Relaxed surfaces of Ni3ZnGa3 (Ia-3d)

Miller indices refer to the conventional cell with roughly a = 11.5 Å. A slab's termination, or an adsorbate's site, needn't be the most stable one. Unless it was free, the lattice is the bulk crystal's, which may come from another functional.

A (110) slab with Ga14 beyond the crystal's formula (Ga50Ni36Zn12), relaxed in r2SCAN:
98
Lattice="9.8052 0 0 -3.2684 9.2444 0 0 0 26.1676" pbc="T T F"
Ga 5.606 1.1 6.535
Ga 5.787 8.027 6.506
Ga 2.299 3.379 6.577
Ga -0.378 3.604 6.949
Ga 4.922 3.615 6.943
Ga 1.549 5.814 6.924
Ga 6.696 5.419 6.97
Ga -1.551 8.158 6.959
Ga 8.132 1.25 7.14
Ni 0.743 1.393 7.086
Ga 3.306 7.881 7.053
Ni 0.944 8.127 7.074
Ni -0.799 5.925 7.238
Ga 3.119 0.998 7.284
Ga 6.618 2.288 9.001
Ni 4.217 2.37 9.028
Ni 0.816 4.622 8.998
Zn 3.25 4.607 9.016
Ni 7.208 6.886 8.981
Ga 4.829 6.951 8.978
Zn -3.23 9.241 9.016
Zn 4.981 0.023 9.087
Ni 2.359 6.885 9.144
Ga 1.715 2.34 9.196
Ni -0.707 2.354 9.168
Ni 5.692 4.605 9.22
Zn -1.63 4.654 9.155
Ga -0.061 7.037 9.168
Ga 3.201 1.209 10.977
Ni 4.076 5.877 11.032
Ga -1.571 8.045 10.965
Ni 0.712 1.115 11.143
Ga 8.1 1.05 11.076
Ni 5.629 1.226 11.1
Ni 7.363 3.364 11.051
Ga 0.071 3.577 11.108
Ga 1.569 5.678 11.089
Ni 5.821 8.03 11.061
Ni 0.926 8.132 11.144
Ga 3.35 8.185 11.082
Ga 4.833 3.522 11.189
Ga 6.595 5.73 11.166
Ni -0.818 9.241 12.935
Ni -0.811 2.422 13.03
Ga 3.339 4.571 13.004
Ga 8.091 4.679 13.003
Ni 2.448 6.819 13.036
Ni 4.079 2.201 13.137
Zn 1.634 2.311 13.084
Zn 6.537 2.311 13.084
Zn 0 6.933 13.084
Zn 4.903 6.933 13.084
Ni -2.448 7.047 13.131
Ga 9.734 0.051 13.163
Ni 0.818 4.626 13.233
Ga 1.714 9.188 13.165
Ga 8.241 1.101 14.979
Ni 2.556 3.507 15.025
Ni -0.926 5.734 15.024
Ga 3.21 8.137 15.001
Ga 3.197 1.045 15.059
Ni 5.711 1.258 15.117
Ni 7.445 3.396 15.067
Ga 4.973 3.572 15.092
Ga 6.455 5.681 15.086
Ni 3.984 5.837 15.107
Ni 5.729 7.989 15.135
Ga -1.569 8.188 15.078
Ga 0.068 3.413 15.191
Ga 1.571 5.821 15.203
Ni 7.382 0.017 16.948
Ga 1.554 2.282 16.972
Ni 3.976 2.268 17
Ga 0.061 6.829 17
Ni -2.359 6.982 17.023
Zn 1.63 9.212 17.012
Ni 8.857 2.252 17.139
Zn 8.093 4.599 17.08
Zn 0.018 0.015 17.152
Ni 2.452 0.001 17.169
Ga 6.455 2.335 17.166
Zn 3.23 4.625 17.152
Ga 4.976 6.916 17.19
Ni 2.597 6.981 17.187
Ga 0.149 3.625 18.884
Ni 0.799 7.942 18.929
Ga 4.942 3.373 19.028
Ni 2.525 3.23 19.082
Ni -0.944 5.74 19.094
Ga 6.499 5.986 19.114
Ga 3.646 1.018 19.219
Ga 8.152 1.007 19.225
Ga 1.551 5.709 19.208
Ga -1.549 8.053 19.243
Ga 3.109 8.448 19.197
Ga 0.969 1.243 19.591
Ga 7.468 3.523 19.633
Ga 4.018 5.839 19.662

A (110) slab with Ni6Zn8 beyond the crystal's formula (Ga36Ni42Zn20), relaxed in r2SCAN:
98
Lattice="9.8052 0 0 -3.2684 9.2444 0 0 0 26.2474" pbc="T T F"
Ga 6.703 2.356 6.923
Ga 4.736 6.889 6.923
Zn 3.267 4.552 6.99
Zn -1.632 4.693 6.99
Zn 9.669 0.021 7.063
Zn 1.77 9.224 7.063
Zn 1.773 2.387 7.161
Ni 4.33 2.378 7.224
Ni 0.817 4.622 7.18
Zn -0.139 6.858 7.161
Ni 7.109 6.866 7.224
Ni -0.702 2.403 7.315
Ni 5.72 4.622 7.335
Ni 2.336 6.842 7.315
Ga 3.173 1.197 8.946
Ga -1.539 8.047 8.946
Ga 8.072 1.071 9.099
Ni 5.628 1.208 9.137
Ni 7.366 3.393 9.108
Ni 4.073 5.851 9.108
Ni 5.812 8.037 9.137
Ga 3.367 8.174 9.099
Ni 0.71 1.091 9.162
Ga 0.089 3.552 9.171
Ga 1.545 5.693 9.171
Ni 0.924 8.153 9.162
Ga 4.852 3.523 9.26
Ga 6.587 5.721 9.26
Ni 2.451 0 10.944
Zn 1.622 2.295 11.121
Zn 6.529 2.303 11.127
Ni -0.827 2.421 11.071
Ga 3.339 4.561 11.058
Ga 8.1 4.684 11.058
Ni 2.461 6.823 11.071
Zn 0.012 6.95 11.121
Zn 4.91 6.941 11.127
Ga 9.72 0.057 11.195
Ni 4.065 2.179 11.169
Ni -2.431 7.065 11.169
Ga 1.72 9.187 11.195
Ni 0.817 4.622 11.268
Ga 8.245 1.106 13.029
Ga 3.195 8.138 13.029
Ga 3.188 1.042 13.124
Ni 7.447 3.401 13.124
Ni 2.554 3.489 13.065
Ga 4.969 3.561 13.124
Ga 6.47 5.683 13.124
Ni -0.92 5.756 13.065
Ni 3.992 5.844 13.124
Ga -1.554 8.202 13.124
Ni 5.706 1.26 13.182
Ga 0.071 3.414 13.219
Ga 1.563 5.831 13.219
Ni 5.733 7.985 13.182
Ni 7.354 0 14.979
Zn 0.011 0.017 15.126
Ni 3.968 2.248 15.079
Ga 1.552 2.373 15.052
Zn -1.629 4.632 15.12
Zn 3.263 4.612 15.12
Ga 0.082 6.872 15.052
Ni -2.334 6.997 15.079
Zn 1.623 9.228 15.126
Ni 8.881 2.284 15.176
Ga 6.455 2.358 15.19
Ga 4.984 6.887 15.19
Ni 2.558 6.961 15.176
Ni 2.451 0 15.303
Ga 4.973 3.438 16.987
Ga 6.466 5.807 16.987
Ga 8.12 1.043 17.076
Ni 0.842 1.278 17.085
Ni 2.531 3.397 17.11
Ni 7.427 3.48 17.14
Ga 0.047 3.588 17.149
Ga 1.587 5.657 17.149
Ni -0.897 5.847 17.11
Ni 4.012 5.765 17.14
Ni 0.792 7.967 17.085
Ga 3.319 8.201 17.076
Ga 3.339 1.08 17.301
Ga -1.705 8.165 17.301
Ni 8.94 2.172 18.932
Ni 5.72 4.622 18.912
Ni 2.499 7.072 18.932
Ni 4.067 2.564 19.023
Ni 7.372 6.68 19.023
Ni 7.354 0 19.067
Zn 4.928 0.156 19.086
Zn 6.512 9.089 19.086
Zn 1.569 2.432 19.184
Zn 0.065 6.812 19.184
Zn 6.471 2.286 19.257
Ga 8.184 4.45 19.324
Ga 3.255 4.794 19.324
Zn 4.968 6.958 19.257
